Relaxed crystal structures

MoRe (P42/mmc), relaxed in r2SCAN:
{"group": "P4_2/mmc", "cell": {"a": 4.932, "c": 5.029}, "sites": [["Re", "2c", 0, 0.5, 0], ["Re", "2e", 0, 0, 0.25], ["Mo", "4k", 0.2497, 0.5, 0.5]]}

MoRe3 (P63/mmc), relaxed in r2SCAN:
{"group": "P6_3/mmc", "cell": {"a": 5.53, "c": 4.519}, "sites": [["Mo", "2c", "1/3", "2/3", 0.25], ["Re", "6h", 0.8341, 0.6682, 0.25]]}

MoReTc2 (P42/mmc), relaxed in r2SCAN:
{"group": "P4_2/mmc", "cell": {"a": 4.936, "c": 4.886}, "sites": [["Re", "2c", 0, 0.5, 0], ["Mo", "2e", 0, 0, 0.25], ["Tc", "4k", 0.2501, 0.5, 0.5]]}

Ti2TaRe (Fm-3m), relaxed in PBEsol:
{"group": "Fm-3m", "cell": {"a": 6.301}, "sites": [["Re", "4a", 0, 0, 0], ["Ta", "4b", 0.5, 0.5, 0.5], ["Ti", "8c", 0.25, 0.25, 0.25]]}

Mo2ReSi (P42/mmc), relaxed in PBEsol:
{"group": "P4_2/mmc", "cell": {"a": 4.82, "c": 4.897}, "sites": [["Si", "2c", 0, 0.5, 0], ["Re", "2e", 0, 0, 0.25], ["Mo", "4k", 0.2499, 0.5, 0.5]]}

Mo3Re5 (R32), relaxed in r2SCAN:
{"group": "R32", "cell": {"a": 7.009, "c": 8.576}, "sites": [["Re", "6c", 0, 0, 0.253], ["Mo", "9d", 0.7509, 0, 0], ["Re", "9e", 0.2511, 0, 0.5]]}

W5Re3 (P-4m2), relaxed in r2SCAN:
{"group": "P-4m2", "cell": {"a": 4.994, "c": 5.002}, "sites": [["Re", "1a", 0, 0, 0], ["W", "1d", 0, 0, 0.5], ["Re", "2g", 0, 0.5, 0.7502], ["W", "4k", 0.2506, 0.5, 0.2506]]}

Mo3Re2Tc3 (R32), relaxed in r2SCAN:
{"group": "R32", "cell": {"a": 6.987, "c": 8.536}, "sites": [["Re", "6c", 0, 0, 0.2531], ["Mo", "9d", 0.7513, 0, 0], ["Tc", "9e", 0.2503, 0, 0.5]]}

W2ReTc (P42/mmc), relaxed in r2SCAN:
{"group": "P4_2/mmc", "cell": {"a": 4.963, "c": 4.982}, "sites": [["Tc", "2c", 0, 0.5, 0], ["Re", "2e", 0, 0, 0.25], ["W", "4k", 0.251, 0.5, 0.5]]}

WMo3Re4 (Pmm2), relaxed in r2SCAN:
{"group": "Pmm2", "cell": {"a": 5.021, "b": 4.925, "c": 4.958}, "sites": [["W", "1a", 0, 0, 0], ["Mo", "1a", 0, 0, 0.5], ["Re", "1b", 0, 0.5, 0.7491], ["Re", "1c", 0.5, 0, 0.249], ["Re", "2f", 0.2495, 0.5, 0.2489], ["Mo", "2h", 0.5, 0.2494, 0.7492]]}

WMo3Re4 (C2), relaxed in r2SCAN:
{"group": "C2", "cell": {"a": 7.036, "b": 7.039, "c": 4.958, "beta": 90.02}, "sites": [["W", "2a", 0, 0, 0], ["Mo", "2b", 0, 0, 0.5], ["Mo", "4c", 0.1241, 0.6258, 0.2498], ["Re", "4c", 0.1267, 0.3753, 0.7501], ["Re", "4c", 0.2478, 0.2506, 0.2499]]}

WMo3Re4 (Pm), relaxed in r2SCAN:
{"group": "Pm", "cell": {"a": 18.119, "b": 5.014, "c": 9.564, "beta": 90.01}, "sites": [["Re", "1a", 0.1134, 0, 0.0737], ["Re", "1a", 0.6133, 0, 0.4412], ["Re", "1b", 0.8874, 0.5, 0.941], ["Re", "1b", 0.3874, 0.5, 0.5738], ["Re", "1a", 0.2557, 0, 0.1382], ["Re", "1a", 0.7556, 0, 0.3762], ["Re", "1b", 0.7451, 0.5, 0.8764], ["Re", "1b", 0.2452, 0.5, 0.6384], ["Re", "1a", 0.1586, 0, 0.3381], ["Re", "1a", 0.6584, 0, 0.1765], ["Re", "1b", 0.8423, 0.5, 0.6765], ["Re", "1b", 0.3424, 0.5, 0.8386], ["Re", "1a", 0.1816, 0, 0.6097], ["Re", "1a", 0.6815, 0, 0.905], ["Re", "1b", 0.8192, 0.5, 0.4049], ["Re", "1b", 0.3189, 0.5, 0.1099], ["Mo", "1a", 0.3244, 0, 0.6742], ["Mo", "1a", 0.8243, 0, 0.8405], ["Mo", "1b", 0.6765, 0.5, 0.3405], ["Mo", "1b", 0.1765, 0.5, 0.1741], ["W", "1a", 0.4501, 0, 0.4818], ["W", "1a", 0.9502, 0, 0.0328], ["W", "1b", 0.5505, 0.5, 0.5325], ["W", "1b", 0.0505, 0.5, 0.9819], ["Mo", "1a", 0.402, 0, 0.2067], ["Mo", "1a", 0.9022, 0, 0.3088], ["Mo", "1b", 0.5987, 0.5, 0.8084], ["Mo", "1b", 0.0986, 0.5, 0.706], ["Re", "1a", 0.0838, 0, 0.8194], ["Re", "1a", 0.5838, 0, 0.6954], ["Re", "1b", 0.9169, 0.5, 0.1954], ["Re", "1b", 0.4169, 0.5, 0.3192], ["Mo", "1a", 0.3641, 0, 0.9479], ["Mo", "1a", 0.8643, 0, 0.5666], ["Mo", "1b", 0.6366, 0.5, 0.0668], ["Mo", "1b", 0.1364, 0.5, 0.4483], ["W", "1a", 0.0358, 0, 0.5267], ["W", "1a", 0.5358, 0, 0.9878], ["W", "1b", 0.965, 0.5, 0.488], ["Mo", "1b", 0.4652, 0.5, 0.0264], ["Re", "2c", 0.5363, 0.2529, 0.2524], ["Re", "2c", 0.0364, 0.2529, 0.2623], ["Re", "2c", 0.4645, 0.2472, 0.7622], ["Re", "2c", 0.9644, 0.2471, 0.7524], ["Mo", "2c", 0.288, 0.2485, 0.3928], ["Mo", "2c", 0.7881, 0.2484, 0.122], ["Mo", "2c", 0.7128, 0.2515, 0.622], ["Mo", "2c", 0.2127, 0.2516, 0.8924]]}

WMo3Re4 (Pm), relaxed in r2SCAN:
{"group": "Pm", "cell": {"a": 4.967, "b": 4.929, "c": 10.022, "beta": 89.98}, "sites": [["W", "1a", 0, 0, 0], ["W", "1b", 0.2454, 0.5, 0.8757], ["Mo", "1a", 0.4932, 0, 0.5003], ["Mo", "1a", 0.9932, 0, 0.5001], ["Mo", "2c", 0.7461, 0.2501, 0.2492], ["Mo", "2c", 0.7465, 0.2499, 0.752], ["Re", "1a", 0.2469, 0, 0.2496], ["Re", "1a", 0.2465, 0, 0.7498], ["Re", "1a", 0.4993, 0, 0.9997], ["Re", "1b", 0.2456, 0.5, 0.1255], ["Re", "1b", 0.2457, 0.5, 0.3754], ["Re", "1b", 0.246, 0.5, 0.6252], ["Re", "1b", 0.7455, 0.5, 0.0016], ["Re", "1b", 0.745, 0.5, 0.5004]]}
